Relaxed structures from a DFT study of SiH2F adsorbed on Ru(0001)

They can include metastable forms and reference structures, such as a clean host or a free molecule. Learned potentials proposed many of the starting structures, and made any amorphous part.

A slab (FH2Ru64Si), relaxed in rev-vdW-DF2 with the first 32 atoms held:
68
Lattice="10.8425 0 0 -5.4212 9.3898 0 0 0 22.5" pbc="T T F"
Ru 0 1.565 6
Ru 2.711 1.565 6
Ru 5.421 1.565 6
Ru 8.132 1.565 6
Ru -1.355 3.912 6
Ru 1.355 3.912 6
Ru 4.066 3.912 6
Ru 6.777 3.912 6
Ru -2.711 6.26 6
Ru 0 6.26 6
Ru 2.711 6.26 6
Ru 5.421 6.26 6
Ru -4.066 8.607 6
Ru -1.355 8.607 6
Ru 1.355 8.607 6
Ru 4.066 8.607 6
Ru 1.355 0.783 8.138
Ru 4.066 0.783 8.138
Ru 6.777 0.783 8.138
Ru 9.487 0.783 8.138
Ru 0 3.13 8.138
Ru 2.711 3.13 8.138
Ru 5.421 3.13 8.138
Ru 8.132 3.13 8.138
Ru -1.355 5.477 8.138
Ru 1.355 5.477 8.138
Ru 4.066 5.477 8.138
Ru 6.777 5.477 8.138
Ru -2.711 7.825 8.138
Ru 0 7.825 8.138
Ru 2.711 7.825 8.138
Ru 5.421 7.825 8.138
Ru -4.061 8.59 10.234
Ru 0.005 1.554 10.254
Ru 2.72 1.555 10.253
Ru 5.423 1.564 10.27
Ru 8.145 1.563 10.271
Ru -1.358 3.918 10.253
Ru 1.361 3.918 10.258
Ru 4.081 3.917 10.253
Ru 6.783 3.904 10.283
Ru -2.698 6.256 10.28
Ru 0.01 6.252 10.275
Ru 2.715 6.252 10.272
Ru 5.424 6.256 10.279
Ru -1.351 8.611 10.274
Ru 1.361 8.608 10.268
Ru 4.076 8.61 10.273
Ru 4.09 0.765 12.339
Ru 6.778 0.791 12.331
Ru 9.47 0.763 12.341
Ru 5.443 3.126 12.327
Ru 8.114 3.128 12.328
Ru -1.365 5.499 12.331
Ru 1.362 5.533 12.335
Ru 4.084 5.503 12.332
Ru 6.782 5.477 12.331
Ru -2.703 7.832 12.325
Ru -0.001 7.83 12.329
Ru 2.713 7.829 12.327
Ru 5.419 7.829 12.327
Ru 1.359 0.738 12.359
Ru -0.04 3.168 12.41
Ru 2.758 3.169 12.412
Si 1.358 2.26 14.115
H -0.13 3.406 14.078
H 2.847 3.402 14.08
F 1.358 2.239 15.717

A slab (FH2Ru64Si), relaxed in rev-vdW-DF2 with the first 32 atoms held:
68
Lattice="10.8425 0 0 -5.4212 9.3898 0 0 0 22.5" pbc="T T F"
Ru 0 1.565 6
Ru 2.711 1.565 6
Ru 5.421 1.565 6
Ru 8.132 1.565 6
Ru -1.355 3.912 6
Ru 1.355 3.912 6
Ru 4.066 3.912 6
Ru 6.777 3.912 6
Ru -2.711 6.26 6
Ru 0 6.26 6
Ru 2.711 6.26 6
Ru 5.421 6.26 6
Ru -4.066 8.607 6
Ru -1.355 8.607 6
Ru 1.355 8.607 6
Ru 4.066 8.607 6
Ru 1.355 0.783 8.138
Ru 4.066 0.783 8.138
Ru 6.777 0.783 8.138
Ru 9.487 0.783 8.138
Ru 0 3.13 8.138
Ru 2.711 3.13 8.138
Ru 5.421 3.13 8.138
Ru 8.132 3.13 8.138
Ru -1.355 5.477 8.138
Ru 1.355 5.477 8.138
Ru 4.066 5.477 8.138
Ru 6.777 5.477 8.138
Ru -2.711 7.825 8.138
Ru 0 7.825 8.138
Ru 2.711 7.825 8.138
Ru 5.421 7.825 8.138
Ru 0.013 1.56 10.257
Ru 2.725 1.563 10.279
Ru 5.419 1.567 10.277
Ru 8.133 1.558 10.259
Ru -1.349 3.905 10.264
Ru 1.361 3.906 10.264
Ru 4.074 3.901 10.273
Ru 6.782 3.906 10.266
Ru -2.709 6.257 10.266
Ru 0.01 6.257 10.269
Ru 2.718 6.253 10.261
Ru 5.423 6.253 10.265
Ru -4.059 8.608 10.273
Ru -1.348 8.607 10.261
Ru 1.36 8.606 10.272
Ru 4.072 8.609 10.263
Ru 1.374 0.805 12.333
Ru 4.069 0.774 12.33
Ru 6.767 0.804 12.332
Ru -0.002 3.129 12.326
Ru 2.714 3.134 12.327
Ru 5.427 3.136 12.329
Ru 8.137 3.128 12.326
Ru 4.068 5.442 12.329
Ru -1.353 5.468 12.323
Ru 1.353 5.451 12.344
Ru 6.784 5.453 12.343
Ru -2.684 7.825 12.343
Ru -0.019 7.826 12.345
Ru 9.493 0.87 12.375
Ru 2.662 7.785 12.41
Ru 5.476 7.79 12.406
H 1.365 7.057 13.465
H 6.761 7.058 13.463
Si 4.067 8.65 14.083
F 4.067 8.628 15.685

A slab (FH2Ru64Si), relaxed in rev-vdW-DF2 with the first 32 atoms held:
68
Lattice="10.8425 0 0 -5.4212 9.3898 0 0 0 22.5" pbc="T T F"
Ru 0 1.565 6
Ru 2.711 1.565 6
Ru 5.421 1.565 6
Ru 8.132 1.565 6
Ru -1.355 3.912 6
Ru 1.355 3.912 6
Ru 4.066 3.912 6
Ru 6.777 3.912 6
Ru -2.711 6.26 6
Ru 0 6.26 6
Ru 2.711 6.26 6
Ru 5.421 6.26 6
Ru -4.066 8.607 6
Ru -1.355 8.607 6
Ru 1.355 8.607 6
Ru 4.066 8.607 6
Ru 1.355 0.783 8.138
Ru 4.066 0.783 8.138
Ru 6.777 0.783 8.138
Ru 9.487 0.783 8.138
Ru 0 3.13 8.138
Ru 2.711 3.13 8.138
Ru 5.421 3.13 8.138
Ru 8.132 3.13 8.138
Ru -1.355 5.477 8.138
Ru 1.355 5.477 8.138
Ru 4.066 5.477 8.138
Ru 6.777 5.477 8.138
Ru -2.711 7.825 8.138
Ru 0 7.825 8.138
Ru 2.711 7.825 8.138
Ru 5.421 7.825 8.138
Ru 0.002 1.564 10.263
Ru 2.719 1.564 10.269
Ru 5.427 1.558 10.269
Ru 8.13 1.556 10.26
Ru -1.349 3.918 10.26
Ru 1.362 3.911 10.264
Ru 4.072 3.912 10.263
Ru 6.787 3.907 10.264
Ru -2.702 6.258 10.269
Ru 0.014 6.259 10.279
Ru 2.709 6.261 10.274
Ru 5.425 6.255 10.263
Ru -4.061 8.601 10.269
Ru -1.347 8.603 10.261
Ru 1.363 8.595 10.279
Ru 4.071 8.602 10.264
Ru 1.347 0.788 12.324
Ru 4.06 0.76 12.343
Ru 6.792 0.757 12.331
Ru 9.493 0.785 12.326
Ru 0.001 3.124 12.326
Ru 2.693 3.136 12.346
Ru -1.325 5.476 12.331
Ru 1.362 5.47 12.328
Ru 4.04 5.493 12.329
Ru -2.694 7.841 12.343
Ru 0 7.825 12.329
Ru 2.721 7.822 12.328
Ru 5.407 7.837 12.346
Ru 5.37 3.097 12.41
Ru 8.21 3.085 12.369
Ru 6.779 5.538 12.41
H 4.085 2.354 13.466
H 6.781 7.023 13.466
Si 6.822 3.886 14.082
F 6.807 3.896 15.685
